Relaxed point defects in YP3O9 (C2221)

Each is one defect in a periodic cell, named by the atoms that it adds and removes. Nearby atoms may have rearranged, and its site needn't be the most stable one. Unless it was free, the lattice is the bulk crystal's, which may come from another functional.

One interstitial Cu atom (CuO54P18Y6, charge +1), loosely relaxed in r2SCAN:
79
Lattice="-5.4761 4.2007 7.1532 5.4761 4.2007 7.1532 0 8.4014 -7.1532" pbc="T T T"
P -0.009 6.32 -5.364
Y 0.004 9.398 -5.357
O -0.251 7.143 -4.132
O -0.188 9.698 -3.028
O 2.108 8.25 -2.013
Y 0.026 7.376 -1.791
P -0.023 10.523 -1.789
O -1.433 5.637 -1.576
O -2.037 8.295 -1.515
O -1.284 11.406 -1.445
O 0.26 9.71 -0.564
O 0.175 1.292 -0.547
O 1.377 4.264 0.006
O 1.459 12.175 0.136
O 0.212 7.115 0.572
O -1.62 2.875 1.314
O 4.274 9.564 1.409
P 1.893 4.084 1.493
O -1.216 5.35 1.488
P -3.544 8.328 1.503
O -1.373 11.276 1.494
O -2.088 8.543 1.62
P 1.923 12.402 1.643
O 3.355 12.768 1.67
P -0.001 6.309 1.814
Y -0.014 9.464 1.813
O 1.265 2.85 2.022
P 3.506 8.321 2.046
O 2.06 8.587 1.99
P -2.034 4.123 2.057
O -4.267 9.602 2.141
P -1.961 12.494 2.094
O -3.418 12.717 2.05
O 1.129 13.714 2.072
O 1.192 5.348 2.181
O 1.404 11.229 2.364
O -0.211 7.133 3.049
O -1.453 3.96 3.505
O 4.071 8.428 3.526
O -1.391 12.6 3.566
O -0.172 9.651 4.168
O 1.086 3.213 4.997
P -1.945 4.267 4.999
P 3.561 8.568 5.005
O -4.102 9.718 5.049
O -3.407 4.137 5.126
O -4.161 7.19 5.057
O 2.128 8.21 5.14
O 1.25 11.449 5.084
P -1.915 12.694 5.063
O 1.443 13.961 5.055
O -1.278 5.516 5.432
P -5.427 6.314 5.356
Y -0.037 7.42 5.361
P 0.041 10.502 5.39
Y 0.03 15.725 5.36
O 3.399 3.925 5.632
O 1.561 5.639 5.65
O -1.34 13.924 5.645
O 4.389 7.367 5.676
O -2.059 8.301 5.678
P -3.52 8.517 5.684
O -1.187 11.425 5.698
P 1.986 12.734 5.685
P 1.974 4.199 5.859
O 0.251 9.669 6.624
Cu 2.642 6.541 7.049
O 1.427 12.685 7.163
O 0.193 7.147 7.723
O 0.204 15.569 7.718
O -1.286 5.389 8.584
O -1.46 11.255 8.629
O -2.127 8.482 8.755
P -0.06 6.301 8.942
Y -0.074 9.487 8.947
O 2.011 8.652 9.211
O 1.325 11.297 9.205
O -0.237 7.108 10.19
O -0.239 9.703 11.286

One interstitial Cu atom (CuO54P18Y6, charge +3, atomic moments summing to 1.8 μB), loosely relaxed in r2SCAN:
79
Lattice="-5.4761 4.2007 7.1532 5.4761 4.2007 7.1532 0 8.4014 -7.1532" pbc="T T T"
Y -0.154 9.4 -5.256
O -0.237 7.174 -4.133
O -0.19 9.7 -3.008
O 1.347 11.364 -2.091
O 2.064 8.273 -1.944
Y -0.009 7.35 -1.77
P 0.08 10.491 -1.762
O -2.102 8.285 -1.63
O -1.291 5.502 -1.472
O -1.059 11.531 -1.423
O 0.214 9.639 -0.538
O 1.37 4.45 -0.136
O 1.368 12.563 0.028
O 0.21 7.077 0.591
P 1.923 4.195 1.322
P -3.575 8.328 1.442
O -1.386 5.426 1.487
O 4.192 9.604 1.508
P 1.867 12.458 1.52
O 1.623 2.728 1.625
O -2.12 8.543 1.573
O -1.397 11.215 1.561
O 3.292 12.821 1.638
O -1.283 2.921 1.709
P -0.095 6.264 1.81
Y 0.007 9.39 1.802
P 5.419 10.549 1.778
O -3.458 12.689 1.957
P 3.547 8.305 2.145
O 2.079 8.439 2.069
O -4.324 9.583 2.064
O 1.393 11.174 2.08
P -2.008 12.425 2.133
P -1.992 4.133 2.182
O 0.993 5.141 2.154
O 1.016 13.655 2.164
O -0.234 7.089 3.051
O 4.085 8.36 3.623
O -1.481 12.64 3.588
O -1.497 4.415 3.685
O -0.209 9.588 4.154
O -4.263 7.428 4.873
O -3.917 9.902 4.898
O 1.223 11.363 5.024
O 1.276 13.854 4.988
P -2.03 4.208 5.135
O 1.24 5.472 5.113
P 3.592 8.463 5.128
P -1.957 12.674 5.103
O -3.42 3.745 5.201
O 2.145 8.206 5.247
P -5.323 6.378 5.338
Y 0.062 7.382 5.347
Y -0.09 15.701 5.317
P 0.002 10.442 5.37
P -3.476 8.654 5.544
O -2.062 8.236 5.637
P 1.91 12.664 5.614
O 3.413 4.195 5.669
P 1.937 4.306 5.71
O 4.352 7.185 5.749
O -1.208 11.402 5.677
O -1.391 13.91 5.7
O -1.777 5.515 5.876
O -4.837 5.693 6.624
O 0.214 9.634 6.615
O 1.397 12.619 7.108
Cu -2.965 5.916 7.329
O 0.137 7.074 7.687
O 0.106 15.591 7.695
O -1.368 5.36 8.57
O -2.135 8.748 8.63
O -1.307 11.309 8.667
P -0.084 6.282 8.936
Y 0.007 9.427 8.933
O 2.015 8.423 9.241
O 1.353 11.269 9.172
O -0.357 7.123 10.143
O -0.073 9.632 11.357

One interstitial Cu atom (CuO54P18Y6, charge -1), loosely relaxed in r2SCAN:
79
Lattice="-5.4761 4.2007 7.1532 5.4761 4.2007 7.1532 0 8.4014 -7.1532" pbc="T T T"
Y 0.189 9.358 -5.341
O -0.025 7.171 -4.105
O -0.175 9.693 -2.968
O 2.049 8.241 -2.059
O 1.329 5.431 -1.975
O 1.349 11.369 -2.024
Y -0.036 7.299 -1.791
P 0.094 10.458 -1.703
O -2.107 8.281 -1.575
O -1.039 11.496 -1.338
O 0.266 9.613 -0.484
O 1.509 4.086 0.062
O 0.222 6.933 0.46
O -1.234 2.905 1.409
P 2.026 4.046 1.541
P -3.376 8.241 1.526
O 2.212 8.331 1.51
O -1.945 8.593 1.543
P 2.077 12.541 1.482
O 3.516 12.872 1.528
O -1.265 5.397 1.562
O -1.141 11.285 1.622
P 0.039 6.268 1.776
O 4.309 9.527 1.801
P -5.366 10.413 1.896
P 3.577 8.126 2.035
Y 0.214 9.467 2.011
O 1.645 11.242 2.035
O -3.27 12.627 2.004
O 1.541 2.778 2.143
P -1.857 4.055 2.146
O -3.82 6.943 2.09
O 1.177 5.257 2.159
O -4.184 9.437 2.239
P -1.81 12.48 2.165
O 1.275 13.735 2.189
O -0.103 7.166 2.972
O -1.24 4.026 3.589
O 3.63 7.927 3.61
O -1.371 12.722 3.666
O 1.532 9.139 3.982
O -0.694 10.074 4.085
P 2.82 8.826 4.698
O 1.359 5.486 5.03
O 1.115 11.517 5.037
O -3.251 3.925 5.085
P -1.826 4.26 5.069
O -4.071 7.091 5.089
O 3.78 9.893 5.108
P -2.001 12.819 5.133
O 1.348 13.972 5.2
Y 0.086 7.394 5.406
P -0.163 10.627 5.364
O -1.345 5.575 5.549
P -5.39 6.201 5.519
O 3.459 4.168 5.64
O -2.003 8.282 5.628
P 1.995 4.316 5.676
P -3.477 8.409 5.696
P 1.916 12.708 5.712
O -1.557 14.117 5.687
O 2.362 7.944 5.869
O -1.207 11.679 5.916
Cu 4.006 7.18 6.524
O 0.163 9.663 6.472
O -4.952 5.196 6.657
O 1.473 4.303 7.18
O 1.47 12.547 7.225
O 0.291 7.122 7.749
O 0.279 15.34 7.755
O -1.141 5.366 8.639
O -1.065 11.23 8.649
O -2.023 8.601 8.811
P 0.073 6.296 8.984
Y 0.121 9.405 9.093
O 2.156 8.382 9.283
O -0.157 7.114 10.215
O -0.033 9.547 11.371
Y 0.066 7.395 12.583

One interstitial Cu atom (CuO54P18Y6, charge -3), loosely relaxed in r2SCAN:
79
Lattice="-5.4761 4.2007 7.1532 5.4761 4.2007 7.1532 0 8.4014 -7.1532" pbc="T T T"
Y -0.056 9.454 -5.232
O -0.081 7.153 -4.153
O 0.034 9.467 -2.846
O 1.267 5.354 -1.988
O 2.13 8.126 -1.908
Y -0.019 7.261 -1.78
P 0.133 10.491 -1.752
O -1.085 11.45 -1.659
O -2.038 8.328 -1.465
P 0.008 2.081 -1.424
O 0.347 9.892 -0.411
Cu -1.347 3.26 -0.052
O 0.335 7.317 0.454
O -1.238 5.598 1.125
P 1.992 12.478 1.324
O 3.452 12.679 1.259
O 2.303 8.392 1.541
O -1.938 8.586 1.515
P 2.006 4.179 1.62
P -0.083 6.386 1.6
P -3.36 8.234 1.581
O -1.336 11.306 1.596
O 4.463 9.411 1.726
Y 0.206 9.411 1.906
P -5.309 10.408 1.86
O 1.271 2.939 2.01
O 1.191 5.462 1.991
P 3.647 8.076 2.039
O 1.528 11.229 1.955
O 1.222 13.689 2.029
P -2 3.477 2.073
O -3.389 12.757 2.102
O -3.861 7.011 2.247
O -4.077 9.514 2.247
P -1.934 12.518 2.178
O -1.84 2.135 2.806
O -0.158 7.22 2.89
O -1.31 4.418 3.365
O 3.734 7.913 3.613
O -1.418 12.736 3.671
O 1.564 9.01 4.012
O -0.593 10.182 3.97
P 2.88 8.771 4.714
P -1.806 4.351 4.84
O 1.34 3.014 4.93
O 1.449 5.524 4.906
O -3.25 4.044 4.992
O 3.78 9.919 5.047
O 1.262 11.481 5.042
O -1.978 8.278 5.236
P -1.951 12.796 5.169
O -4.06 7.031 5.316
Y 0.128 7.378 5.271
P -0.061 10.614 5.284
O 1.365 13.948 5.294
O -1.253 5.547 5.544
O 3.458 4.114 5.591
P 2.006 4.316 5.554
P -3.394 8.401 5.651
O -1.544 14.112 5.706
P 1.974 12.691 5.78
O 2.528 7.866 5.879
O -1.044 11.7 5.89
O 0.18 9.598 6.357
O -5.059 5.166 6.749
O 1.374 4.25 7.023
O -3.456 8.47 7.213
O 1.472 12.443 7.275
O 0.152 7.143 7.727
O 0.349 15.287 7.706
O -1.085 11.117 8.647
O -1.234 5.393 8.659
P 0.021 6.288 8.949
O 2.064 8.269 9.241
O -2.08 8.555 9.264
Y 0.162 9.358 9.307
O -0.121 7.042 10.242
O -0.139 9.671 11.538
Y 0.115 7.412 12.616

One interstitial Cu atom (CuO54P18Y6, charge -2, atomic moments summing to 0.7 μB), loosely relaxed in r2SCAN:
79
Lattice="-5.4761 4.2007 7.1532 5.4761 4.2007 7.1532 0 8.4014 -7.1532" pbc="T T T"
Y 0.112 9.326 -5.324
O 0.005 7.143 -4.085
O -0.171 9.623 -2.946
O 1.347 11.349 -2.068
O 2.069 8.287 -2.012
Y -0.007 7.3 -1.74
P 0.063 10.476 -1.731
P 0.007 2.079 -1.588
O -2.099 8.24 -1.534
O -1.064 11.535 -1.467
O 0.222 9.686 -0.471
O 1.506 4.185 0.082
O 0.273 7.006 0.514
O -5.099 11.185 0.62
O 2.272 8.466 1.469
P 2.051 12.486 1.476
O 3.52 12.536 1.513
O -1.522 2.446 1.567
P 1.952 4.076 1.584
P -3.365 8.226 1.569
O -1.917 8.486 1.566
O 4.462 9.471 1.717
O -1.327 11.174 1.655
P -1.895 3.961 1.82
O -1.36 5.663 1.776
P 0 6.345 1.835
P -5.279 10.425 1.895
P 3.611 8.146 1.998
Y 0.203 9.455 2.012
O 1.389 2.807 2.109
O 1.402 11.321 2.102
O -3.259 12.762 2.064
O 1.417 13.811 2.117
O 1.124 5.287 2.194
O -3.928 6.998 2.169
O -4.055 9.509 2.247
P -1.826 12.449 2.194
O 0.063 7.3 3.017
O -1.289 3.915 3.392
O 3.687 7.973 3.568
O -1.345 12.669 3.691
O 1.658 9.304 3.938
O -0.668 10.014 4.126
P 2.879 8.863 4.672
P -1.83 4.266 4.812
O -3.271 3.981 4.954
O 1.383 5.471 5.048
O -4.117 7.138 5.135
O 1.089 11.554 5.072
O -4.081 9.676 5.171
O 3.883 9.86 5.164
P -1.967 12.807 5.157
O -1.332 5.589 5.28
O 1.409 13.995 5.254
Y 0.087 7.375 5.382
P -0.145 10.6 5.39
O 3.465 4.112 5.622
P 2.004 4.28 5.662
O -2.001 8.258 5.679
P -3.471 8.435 5.726
O -1.468 14.089 5.698
O 2.382 7.913 5.759
P 1.933 12.707 5.755
O -1.222 11.628 5.932
O 0.204 9.658 6.506
O -5.008 5.228 6.646
Cu 4.014 7.359 6.755
O 1.474 4.227 7.162
O 1.478 12.534 7.265
O 0.23 7.088 7.716
O -1.014 5.236 8.646
O -1.142 11.174 8.617
O -2.083 8.553 8.918
P 0.124 6.27 8.967
O 2.103 8.409 9.143
Y 0.109 9.392 9.131
O -0.133 7.074 10.204
O -0.11 9.624 11.411
Y 0.112 7.424 12.581

One interstitial Cu atom (CuO54P18Y6, atomic moments summing to 0.9 μB), loosely relaxed in r2SCAN:
79
Lattice="-5.4761 4.2007 7.1532 5.4761 4.2007 7.1532 0 8.4014 -7.1532" pbc="T T T"
Y 0.195 9.342 -5.222
O -0.031 7.172 -4.108
O -0.194 9.711 -2.956
O 2.049 8.267 -2.075
O 1.344 11.369 -2.029
O 1.38 5.514 -1.945
Y -0.035 7.326 -1.766
P 0.079 10.476 -1.689
O -2.104 8.303 -1.61
O -1.054 11.508 -1.316
O 0.261 9.614 -0.484
O 1.455 4.032 0.03
O 0.217 6.942 0.478
O -1.275 2.873 1.501
P 2.009 4.028 1.512
P -3.383 8.257 1.49
O -1.946 8.583 1.528
P 2.082 12.524 1.496
O 3.523 12.867 1.506
O -1.26 5.367 1.565
O 2.202 8.357 1.606
O -1.144 11.265 1.617
O 4.326 9.535 1.743
P 0.034 6.257 1.783
P -5.359 10.436 1.872
O -3.853 6.955 2.024
P 3.595 8.147 2.043
Y 0.2 9.454 2.007
O -3.26 12.634 1.983
O 1.528 2.772 2.14
O 1.182 5.246 2.14
O 1.655 11.235 2.077
P -1.801 12.472 2.147
P -1.896 4.068 2.186
O -4.175 9.462 2.213
O 1.289 13.738 2.177
O -0.113 7.145 2.985
O -1.331 4.05 3.641
O 3.74 7.972 3.622
O -1.363 12.71 3.651
O -0.649 10.025 4.093
O 1.56 8.992 4.158
P 2.919 8.77 4.775
O -4.137 7.205 4.974
O 1.133 11.504 5.031
P -1.86 4.291 5.139
O 1.335 5.485 5.052
P -1.995 12.817 5.112
O 1.337 13.974 5.137
O -3.297 3.994 5.248
O 3.816 9.889 5.177
P -5.377 6.26 5.316
Y 0.106 7.389 5.393
P -0.143 10.625 5.36
Y 0.033 15.762 5.398
O 3.454 4.211 5.626
O -1.349 5.601 5.591
O -2.015 8.26 5.638
P 1.979 4.311 5.683
P -3.475 8.463 5.697
P 1.921 12.725 5.676
O -1.543 14.113 5.673
O 2.61 7.799 5.931
O -1.207 11.665 5.892
O 0.175 9.67 6.489
O -5.145 5.444 6.644
Cu 4.033 6.849 6.699
O 1.475 4.256 7.189
O 1.47 12.604 7.189
O 0.308 7.119 7.738
O 0.279 15.4 7.745
O -1.123 5.348 8.614
O -1.102 11.229 8.627
O -2.036 8.578 8.725
Y 0.108 9.401 8.921
P 0.078 6.288 8.973
O 2.122 8.403 9.277
O -0.173 7.104 10.2
O -0.005 9.545 11.264

One interstitial Cu atom (CuO54P18Y6, charge +2, atomic moments summing to 1 μB), loosely relaxed in r2SCAN:
79
Lattice="-5.4761 4.2007 7.1532 5.4761 4.2007 7.1532 0 8.4014 -7.1532" pbc="T T T"
P 0.009 6.323 -5.348
Y 0.081 9.374 -5.328
O -0.229 7.18 -4.134
O -0.206 9.71 -3.03
O 2.075 8.312 -2.105
Y 0.03 7.391 -1.781
P -0.041 10.522 -1.785
O -1.356 5.538 -1.509
O -2.069 8.228 -1.538
O -1.309 11.391 -1.446
O 0.257 9.71 -0.566
O 0.166 1.314 -0.502
O 1.353 4.265 0.002
O 1.402 12.323 0.15
O 0.241 7.123 0.564
O -1.761 2.921 1.257
P 1.924 4.08 1.469
O -1.133 5.327 1.495
P -3.533 8.34 1.535
O 4.286 9.558 1.479
O -1.262 11.309 1.497
O 3.414 12.807 1.544
O -2.073 8.535 1.638
P 2.007 12.364 1.633
P 0.066 6.309 1.804
Y 0 9.459 1.805
O -3.321 12.767 1.938
O 1.255 2.882 2.033
O 2.054 8.552 2.002
P -2.05 4.183 2.056
O -4.171 7.136 2.108
P 3.5 8.309 2.071
P -1.869 12.538 2.056
O 1.288 5.382 2.159
O -4.236 9.631 2.162
O 1.58 11.127 2.3
O 1.202 13.592 2.268
O -0.168 7.129 3.039
O -1.488 3.925 3.489
O -1.366 12.669 3.549
O 4.013 8.368 3.583
O -0.234 9.647 4.167
O 1.07 3.226 5.013
P -1.963 4.249 4.994
O -4.437 7.327 5.024
P 3.493 8.555 5.042
P -1.943 12.726 5.03
O -3.427 4.144 5.125
O -4.061 9.803 5.072
O 1.195 11.408 5.132
O 1.416 13.929 5.085
O 2.039 8.302 5.218
Y -0.141 7.426 5.283
O -1.265 5.487 5.413
P 5.419 6.288 5.394
P -0.042 10.488 5.405
Y 0.031 15.697 5.381
O 1.603 5.666 5.558
O -2.175 8.161 5.59
O 3.392 3.931 5.707
O 4.116 7.193 5.729
P -3.601 8.535 5.665
O -1.258 11.435 5.675
P 1.958 12.696 5.705
O -1.368 13.937 5.655
P 1.958 4.208 5.852
O 0.108 9.625 6.634
Cu 2.511 6.686 6.987
O 1.435 12.672 7.195
O 0.62 6.932 7.691
O 0.216 15.549 7.719
O -1.139 5.422 8.553
O -1.452 11.255 8.645
O -2.081 8.42 8.671
P 0.134 6.235 8.971
Y -0.087 9.542 9.001
O 2.022 8.799 9.198
O -0.104 7.162 10.115
O -0.303 9.655 11.332
